Relaxed structures: P63/mmc Ta4AlC3(0001) on R-3c Al2O3(0001)

9 cells of Ta4AlC3(0001) on 4 of Al2O3(0001), with [1-210] along [1-210]; the film is strained by +1.5% and +1.5% in the plane and −1.3% along its normal. The learned potential PET-MAD placed the film on the substrate, for up to three pairs of terminations. DFT then relaxed up to 6 Å on each side of the interface, with the rest of the substrate held and the rest of the film rigid, and the same atoms of each slab alone.

The interface (73 Al, 27 C, 96 O and 36 Ta atoms), relaxed in r2SCAN+rVV10:
232
Lattice="9.4981 0 0 -4.7491 8.2256 0 0 0 40.96" pbc="T T F"
Al 0.001 2.742 6.708
Al 4.75 2.742 6.708
Al -2.374 6.855 6.708
Al 2.375 6.855 6.708
O 3.249 0.062 6.9
O 7.998 0.062 6.9
O 0.804 1.268 6.9
O 5.553 1.268 6.9
O 3.071 2.781 6.9
O 7.82 2.781 6.9
O 0.875 4.175 6.9
O 5.624 4.175 6.9
O -1.571 5.381 6.9
O 3.178 5.381 6.9
O 0.697 6.894 6.9
O 5.446 6.894 6.9
Al 2.375 1.37 7.783
Al 7.124 1.37 7.783
Al 0 5.483 7.783
Al 4.749 5.483 7.783
Al 0 0 8.046
Al 4.749 0 8.046
Al -2.374 4.112 8.046
Al 2.375 4.112 8.046
O 1.637 0.089 9.047
O 6.386 0.089 9.047
O 3.853 1.371 9.048
O 8.602 1.371 9.048
O 1.634 2.649 9.046
O 6.383 2.649 9.046
O -0.737 4.202 9.047
O 4.012 4.202 9.047
O 1.478 5.484 9.048
O 6.227 5.484 9.048
O -0.74 6.762 9.046
O 4.009 6.762 9.046
Al 0 2.741 9.922
Al 4.749 2.741 9.922
Al -2.375 6.854 9.922
Al 2.375 6.854 9.922
Al 2.374 1.371 10.379
Al 7.123 1.371 10.379
Al 0 5.484 10.379
Al 4.749 5.484 10.379
O 0.727 1.482 11.224
O 5.476 1.482 11.224
O -1.454 2.742 11.224
O 3.295 2.742 11.224
O 0.727 4.001 11.224
O 5.476 4.001 11.224
O -1.647 5.595 11.224
O 3.102 5.595 11.224
O -3.829 6.855 11.224
O 0.92 6.855 11.224
O -1.647 8.114 11.224
O 3.102 8.114 11.224
Al 0 0 12.062
Al 4.749 0 12.062
Al -2.375 4.113 12.062
Al 2.375 4.113 12.062
Al 0 2.742 12.545
Al 4.749 2.742 12.545
Al -2.375 6.855 12.545
Al 2.374 6.855 12.545
O 1.454 0 13.383
O 6.203 0 13.383
O -0.727 1.26 13.383
O 4.022 1.26 13.383
O 1.647 2.853 13.383
O 6.396 2.853 13.383
O -0.92 4.113 13.383
O 3.829 4.113 13.383
O -3.102 5.372 13.383
O 1.647 5.372 13.383
O -0.727 6.966 13.383
O 4.022 6.966 13.383
Al 2.374 1.371 14.221
Al 7.124 1.371 14.221
Al 0 5.484 14.221
Al 4.749 5.484 14.221
Al 0 0 14.704
Al 4.749 0 14.704
Al -2.375 4.113 14.704
Al 2.375 4.113 14.704
O 3.102 0.111 15.541
O 7.851 0.111 15.541
O 0.92 1.371 15.541
O 5.669 1.371 15.541
O 3.102 2.631 15.541
O 7.851 2.631 15.541
O 0.727 4.224 15.541
O 5.476 4.224 15.541
O -1.454 5.484 15.541
O 3.295 5.484 15.541
O 0.727 6.743 15.541
O 5.476 6.743 15.541
Al 0 2.742 16.38
Al 4.749 2.742 16.38
Al -2.375 6.855 16.38
Al 2.374 6.855 16.38
Al 2.374 1.371 16.862
Al 7.124 1.371 16.862
Al 0 5.484 16.862
Al 4.749 5.484 16.862
O -0.727 1.482 17.7
O 4.022 1.482 17.7
O 1.454 2.742 17.7
O 6.203 2.742 17.7
O -0.727 4.001 17.7
O 4.022 4.001 17.7
O -3.102 5.595 17.7
O 1.647 5.595 17.7
O -0.92 6.855 17.7
O 3.829 6.855 17.7
O -3.102 8.114 17.7
O 1.647 8.114 17.7
Al 0.001 0.002 18.526
Al 4.748 0 18.524
Al 2.376 4.111 18.525
Al -2.374 4.112 18.571
Al -0.015 2.741 19.022
Al 4.757 2.756 19.022
Al -2.366 6.84 19.023
Al 2.376 6.854 19.006
O 3.108 5.39 19.85
O 0.742 6.952 19.846
O 3.277 8.22 19.848
O 3.262 0.007 19.871
O 0.749 1.284 19.872
O 5.478 1.286 19.899
O 3.114 2.821 19.871
O 7.833 2.843 19.89
O 0.898 4.102 19.899
O 5.672 4.138 19.888
O -1.626 5.358 19.89
O -4 6.951 19.902
Al 2.374 1.371 20.823
Al 7.115 1.402 20.861
Al -0.017 5.46 20.86
Al 4.782 5.476 20.865
Al 2.387 4.176 21.1
Al 0.051 8.184 21.096
Al 4.689 8.198 21.101
Al -2.372 4.114 21.229
O 8.606 1.32 21.919
O 3.972 4.216 21.918
O -0.699 6.788 21.913
O 6.373 0.13 22.025
O 1.455 5.456 22.029
O 4.045 6.751 22.036
O 1.436 0.213 22.09
O 3.848 1.132 22.095
O 1.84 2.764 22.088
O 6.297 2.754 22.109
O -0.782 4.068 22.12
O -3.133 5.514 22.116
Al 0.142 2.603 22.442
Al 4.569 2.68 22.443
Al -2.323 7.047 22.442
Al 2.37 6.858 22.494
Ta 0.841 0.462 24.614
Ta 3.947 0.525 24.605
Ta 7.066 0.479 24.646
Ta 2.334 3.174 24.61
Ta 3.982 6.009 24.649
Ta 0.804 5.911 24.652
Ta 5.595 3.21 24.791
Ta -0.809 3.279 24.782
Ta -2.418 5.911 24.791
C 2.39 5.03 25.762
C 0.764 7.781 25.771
C 3.955 7.813 25.769
C 0.792 2.291 25.86
C 3.941 2.31 25.859
C 7.155 2.273 25.861
C 5.488 5.041 25.875
C -0.782 5.086 25.878
C -2.371 7.794 25.858
Ta 2.371 1.392 27.103
Ta 5.549 1.377 27.108
Ta 8.689 1.365 27.091
Ta 0.8 4.157 27.106
Ta 3.932 4.16 27.094
Ta -0.775 6.88 27.098
Ta 2.364 6.875 27.068
Ta 5.503 6.875 27.11
Ta -2.382 4.131 27.179
C 0.793 0.48 28.436
C 3.952 0.48 28.434
C 7.121 0.471 28.442
C -0.787 3.214 28.447
C 2.367 3.211 28.436
C 5.525 3.213 28.45
C -2.382 5.971 28.45
C 0.791 5.966 28.443
C 3.943 5.963 28.442
Ta 0.788 2.304 29.752
Ta 3.954 2.304 29.752
Ta 7.12 2.304 29.752
Ta -0.796 5.046 29.752
Ta 2.371 5.046 29.752
Ta 5.537 5.046 29.752
Ta -2.379 7.788 29.752
Ta 0.788 7.788 29.752
Ta 3.954 7.788 29.752
C -0.798 1.391 31.027
C 2.368 1.391 31.027
C 5.534 1.391 31.027
C -2.381 4.132 31.027
C 0.785 4.132 31.027
C 3.951 4.132 31.027
C -3.964 6.874 31.027
C -0.798 6.874 31.027
C 2.368 6.874 31.027
Ta 0.782 0.476 32.194
Ta 3.948 0.476 32.194
Ta 7.114 0.476 32.194
Ta -0.801 3.218 32.194
Ta 2.365 3.218 32.194
Ta 5.531 3.218 32.194
Ta -2.384 5.96 32.194
Ta 0.782 5.96 32.194
Ta 3.948 5.96 32.194
Al 0.791 2.306 34.365
Al 3.957 2.306 34.365
Al 7.123 2.306 34.365
Al -0.792 5.048 34.365
Al 2.374 5.048 34.365
Al 5.54 5.048 34.365
Al -2.375 7.79 34.365
Al 0.791 7.79 34.365
Al 3.957 7.79 34.365

The strained slab of P63/mmc Ta4AlC3(0001) alone (9 Al, 27 C and 36 Ta atoms), relaxed in r2SCAN+rVV10:
72
Lattice="9.4981 0 0 -4.7491 8.2256 0 0 0 23.04" pbc="T T F"
Ta 0.832 0.459 6.681
Ta 3.998 0.459 6.681
Ta 7.164 0.459 6.681
Ta -0.752 3.201 6.681
Ta 2.414 3.201 6.681
Ta 5.58 3.201 6.681
Ta -2.335 5.943 6.681
Ta 0.831 5.943 6.681
Ta 3.997 5.943 6.681
C 0.823 2.292 7.818
C 3.989 2.292 7.818
C 7.155 2.292 7.818
C -0.76 5.034 7.818
C 2.406 5.034 7.818
C 5.572 5.034 7.818
C -2.343 7.776 7.818
C 0.823 7.776 7.818
C 3.989 7.776 7.818
Ta -0.764 1.381 9.105
Ta 2.402 1.38 9.105
Ta 5.568 1.381 9.105
Ta -2.347 4.122 9.104
Ta 0.819 4.122 9.105
Ta 3.985 4.122 9.104
Ta -3.93 6.864 9.105
Ta -0.764 6.864 9.105
Ta 2.402 6.864 9.105
C 0.818 0.467 10.438
C 3.984 0.467 10.438
C 7.15 0.467 10.438
C -0.765 3.209 10.438
C 2.401 3.209 10.438
C 5.567 3.209 10.438
C -2.348 5.951 10.438
C 0.818 5.951 10.438
C 3.984 5.951 10.438
Ta 0.815 2.297 11.739
Ta 3.981 2.297 11.739
Ta 7.147 2.297 11.739
Ta -0.768 5.039 11.739
Ta 2.398 5.039 11.739
Ta 5.564 5.039 11.739
Ta -2.351 7.781 11.739
Ta 0.815 7.781 11.739
Ta 3.981 7.781 11.739
C -0.77 1.383 13.014
C 2.396 1.383 13.014
C 5.562 1.383 13.014
C -2.353 4.125 13.014
C 0.813 4.125 13.014
C 3.979 4.125 13.014
C -3.936 6.867 13.014
C -0.77 6.867 13.014
C 2.396 6.867 13.014
Ta 0.809 0.469 14.181
Ta 3.976 0.469 14.181
Ta 7.142 0.469 14.181
Ta -0.774 3.211 14.181
Ta 2.393 3.211 14.181
Ta 5.559 3.211 14.181
Ta -2.357 5.953 14.181
Ta 0.809 5.953 14.181
Ta 3.975 5.953 14.181
Al 0.819 2.299 16.353
Al 3.985 2.299 16.353
Al 7.151 2.299 16.353
Al -0.764 5.041 16.353
Al 2.402 5.041 16.353
Al 5.568 5.041 16.353
Al -2.347 7.783 16.353
Al 0.819 7.783 16.353
Al 3.985 7.783 16.353

The interface (73 Al, 27 C, 96 O and 36 Ta atoms), relaxed in r2SCAN+rVV10:
232
Lattice="9.4981 0 0 -4.7491 8.2256 0 0 0 40.96" pbc="T T F"
Al 0.001 2.742 6.685
Al 4.75 2.742 6.685
Al -2.374 6.855 6.685
Al 2.375 6.855 6.685
O 3.249 0.062 6.878
O 7.998 0.062 6.878
O 0.804 1.268 6.878
O 5.553 1.268 6.878
O 3.071 2.781 6.877
O 7.82 2.781 6.877
O 0.875 4.175 6.878
O 5.624 4.175 6.878
O -1.571 5.381 6.878
O 3.178 5.381 6.878
O 0.697 6.894 6.877
O 5.446 6.894 6.877
Al 2.375 1.37 7.76
Al 7.124 1.37 7.76
Al 0 5.483 7.76
Al 4.749 5.483 7.76
Al 0 0 8.024
Al 4.749 0 8.024
Al -2.374 4.112 8.024
Al 2.375 4.112 8.024
O 1.637 0.089 9.024
O 6.386 0.089 9.024
O 3.853 1.371 9.025
O 8.602 1.371 9.025
O 1.634 2.649 9.024
O 6.383 2.649 9.024
O -0.737 4.202 9.024
O 4.012 4.202 9.024
O 1.478 5.484 9.025
O 6.227 5.484 9.025
O -0.74 6.762 9.024
O 4.009 6.762 9.024
Al 0 2.741 9.899
Al 4.749 2.741 9.899
Al -2.375 6.854 9.899
Al 2.375 6.854 9.899
Al 2.374 1.371 10.356
Al 7.123 1.371 10.356
Al 0 5.484 10.356
Al 4.749 5.484 10.356
O 0.727 1.482 11.202
O 5.476 1.482 11.202
O -1.454 2.742 11.202
O 3.295 2.742 11.202
O 0.727 4.001 11.202
O 5.476 4.001 11.202
O -1.647 5.595 11.202
O 3.102 5.595 11.202
O -3.829 6.855 11.202
O 0.92 6.855 11.202
O -1.647 8.114 11.202
O 3.102 8.114 11.202
Al 0 0 12.04
Al 4.749 0 12.04
Al -2.375 4.113 12.04
Al 2.375 4.113 12.04
Al 0 2.742 12.522
Al 4.749 2.742 12.522
Al -2.375 6.855 12.522
Al 2.374 6.855 12.522
O 1.454 0 13.36
O 6.203 0 13.36
O -0.727 1.26 13.36
O 4.022 1.26 13.36
O 1.647 2.853 13.36
O 6.396 2.853 13.36
O -0.92 4.113 13.36
O 3.829 4.113 13.36
O -3.102 5.372 13.36
O 1.647 5.372 13.36
O -0.727 6.966 13.36
O 4.022 6.966 13.36
Al 2.374 1.371 14.198
Al 7.124 1.371 14.198
Al 0 5.484 14.198
Al 4.749 5.484 14.198
Al 0 0 14.681
Al 4.749 0 14.681
Al -2.375 4.113 14.681
Al 2.375 4.113 14.681
O 3.102 0.111 15.519
O 7.851 0.111 15.519
O 0.92 1.371 15.519
O 5.669 1.371 15.519
O 3.102 2.631 15.519
O 7.851 2.631 15.519
O 0.727 4.224 15.519
O 5.476 4.224 15.519
O -1.454 5.484 15.519
O 3.295 5.484 15.519
O 0.727 6.743 15.519
O 5.476 6.743 15.519
Al 0 2.742 16.357
Al 4.749 2.742 16.357
Al -2.375 6.855 16.357
Al 2.374 6.855 16.357
Al 2.374 1.371 16.84
Al 7.124 1.371 16.84
Al 0 5.484 16.84
Al 4.749 5.484 16.84
O -0.727 1.482 17.678
O 4.022 1.482 17.678
O 1.454 2.742 17.678
O 6.203 2.742 17.678
O -0.727 4.001 17.678
O 4.022 4.001 17.678
O -3.102 5.595 17.678
O 1.647 5.595 17.678
O -0.92 6.855 17.678
O 3.829 6.855 17.678
O -3.102 8.114 17.678
O 1.647 8.114 17.678
Al 4.759 0.01 18.533
Al 9.484 0.003 18.533
Al 2.374 4.113 18.492
Al 7.128 4.099 18.534
Al 4.744 2.729 18.989
Al -0.009 2.753 18.989
Al -2.374 6.855 19.024
Al 2.389 6.856 18.989
O 0.683 1.248 19.774
O 3.093 2.811 19.822
O 0.888 4.142 19.821
O 5.701 4.081 19.773
O 3.144 5.385 19.82
O 0.739 7.01 19.774
O 3.27 0.067 19.898
O 5.436 1.296 19.903
O -1.595 2.87 19.903
O -1.578 5.36 19.897
O 5.43 6.911 19.897
O 3.283 8.173 19.903
Al 2.206 1.383 20.693
Al 4.823 5.331 20.692
Al 0.094 5.624 20.693
Al 7.123 1.371 20.855
Al 2.375 4.113 21.073
Al 4.728 0.085 21.212
Al -2.289 4.09 21.214
Al 4.686 8.164 21.212
O 1.585 0.098 21.905
O 6.345 0.087 21.932
O 8.624 1.338 21.928
O 1.68 2.684 21.884
O 6.402 2.688 21.932
O 3.959 4.227 21.884
O 1.485 5.429 21.882
O 6.247 5.439 21.903
O -0.709 6.804 21.902
Al -2.374 6.856 22.455
Al 0.126 2.538 22.644
Al 4.864 2.958 22.648
Al 2.13 6.845 22.649
O 4.07 1.325 22.716
O -0.887 4.045 22.713
O 3.94 6.982 22.728
Al 3.869 1.145 24.555
Al -0.916 4.296 24.56
Al 4.194 6.892 24.566
Al 7.149 1.392 24.859
Al 0.741 1.555 24.898
Al 5.425 3.992 24.898
Al 0.955 6.803 24.898
Al -2.367 6.855 24.922
Al 2.39 4.126 25.003
Ta 8.711 0.45 26.984
Ta 2.373 0.484 26.982
Ta 5.54 0.474 26.977
Ta 7.144 3.21 26.98
Ta -0.762 5.946 26.987
Ta 5.539 5.93 26.99
Ta 0.781 3.234 27.072
Ta 3.95 3.184 27.071
Ta 2.416 5.947 27.073
C -0.787 2.273 28.206
C 2.346 2.289 28.22
C 5.566 2.296 28.204
C -2.372 5.036 28.19
C 3.986 5.005 28.224
C 0.813 5.067 28.222
C -3.946 7.779 28.187
C -0.782 7.774 28.187
C 2.367 7.79 28.203
Ta 0.803 1.366 29.469
Ta 3.963 1.367 29.469
Ta 7.141 1.376 29.459
Ta -0.779 4.124 29.471
Ta 2.391 4.119 29.491
Ta 5.56 4.117 29.469
Ta -2.357 6.861 29.45
Ta 0.801 6.864 29.469
Ta 3.98 6.85 29.467
C 2.383 0.464 30.787
C 5.549 0.464 30.787
C 8.715 0.464 30.787
C 0.8 3.206 30.787
C 3.966 3.206 30.787
C 7.132 3.206 30.787
C -0.783 5.947 30.787
C 2.383 5.947 30.787
C 5.549 5.947 30.787
Ta -0.782 2.293 32.095
Ta 2.384 2.293 32.095
Ta 5.55 2.293 32.095
Ta -2.365 5.035 32.095
Ta 0.801 5.035 32.095
Ta 3.967 5.035 32.095
Ta -3.948 7.777 32.095
Ta -0.782 7.777 32.095
Ta 2.384 7.777 32.095
C 0.8 1.381 33.364
C 3.966 1.381 33.364
C 7.132 1.381 33.364
C -0.783 4.123 33.364
C 2.383 4.123 33.364
C 5.549 4.123 33.364
C -2.366 6.865 33.364
C 0.8 6.865 33.364
C 3.966 6.865 33.364
Ta 2.383 0.467 34.54
Ta 5.549 0.467 34.54
Ta 8.715 0.467 34.54
Ta 0.8 3.209 34.54
Ta 3.966 3.209 34.54
Ta 7.132 3.209 34.54
Ta -0.783 5.951 34.54
Ta 2.383 5.951 34.54
Ta 5.549 5.951 34.54

The strained slab of P63/mmc Ta4AlC3(0001) alone (9 Al, 27 C and 36 Ta atoms), relaxed in r2SCAN+rVV10:
72
Lattice="9.4981 0 0 -4.7491 8.2256 0 0 0 23.04" pbc="T T F"
Al 0.813 1.368 6.621
Al 3.979 1.369 6.621
Al 7.145 1.37 6.621
Al -0.772 4.111 6.621
Al 2.396 4.112 6.621
Al 5.564 4.11 6.621
Al -2.353 6.854 6.621
Al 0.814 6.854 6.621
Al 3.977 6.853 6.621
Ta 2.388 0.46 8.831
Ta 5.554 0.46 8.831
Ta 8.72 0.46 8.831
Ta 0.805 3.202 8.83
Ta 3.971 3.202 8.83
Ta 7.137 3.202 8.831
Ta -0.778 5.944 8.831
Ta 2.388 5.944 8.831
Ta 5.554 5.944 8.83
C -0.779 2.289 10.023
C 2.386 2.289 10.023
C 5.553 2.289 10.023
C -2.363 5.031 10.023
C 0.803 5.031 10.023
C 3.97 5.031 10.023
C -3.946 7.773 10.023
C -0.779 7.773 10.023
C 2.387 7.773 10.023
Ta 0.812 1.37 11.288
Ta 3.979 1.37 11.288
Ta 7.144 1.37 11.288
Ta -0.771 4.112 11.288
Ta 2.395 4.112 11.288
Ta 5.561 4.112 11.288
Ta -2.354 6.854 11.288
Ta 0.812 6.854 11.288
Ta 3.979 6.854 11.288
C 2.389 0.46 12.601
C 5.555 0.46 12.601
C 8.721 0.46 12.601
C 0.806 3.202 12.601
C 3.972 3.202 12.601
C 7.138 3.202 12.601
C -0.777 5.943 12.601
C 2.389 5.943 12.601
C 5.555 5.943 12.601
Ta -0.775 2.289 13.909
Ta 2.391 2.289 13.909
Ta 5.557 2.289 13.909
Ta -2.358 5.031 13.909
Ta 0.808 5.031 13.909
Ta 3.974 5.031 13.909
Ta -3.941 7.773 13.909
Ta -0.775 7.773 13.909
Ta 2.391 7.773 13.909
C 0.807 1.377 15.178
C 3.973 1.377 15.178
C 7.139 1.377 15.178
C -0.776 4.119 15.178
C 2.39 4.119 15.178
C 5.556 4.119 15.178
C -2.359 6.861 15.178
C 0.807 6.861 15.178
C 3.973 6.861 15.178
Ta 2.389 0.463 16.353
Ta 5.555 0.463 16.353
Ta 8.721 0.463 16.353
Ta 0.806 3.205 16.353
Ta 3.972 3.205 16.353
Ta 7.138 3.205 16.353
Ta -0.777 5.947 16.353
Ta 2.389 5.947 16.353
Ta 5.555 5.947 16.353
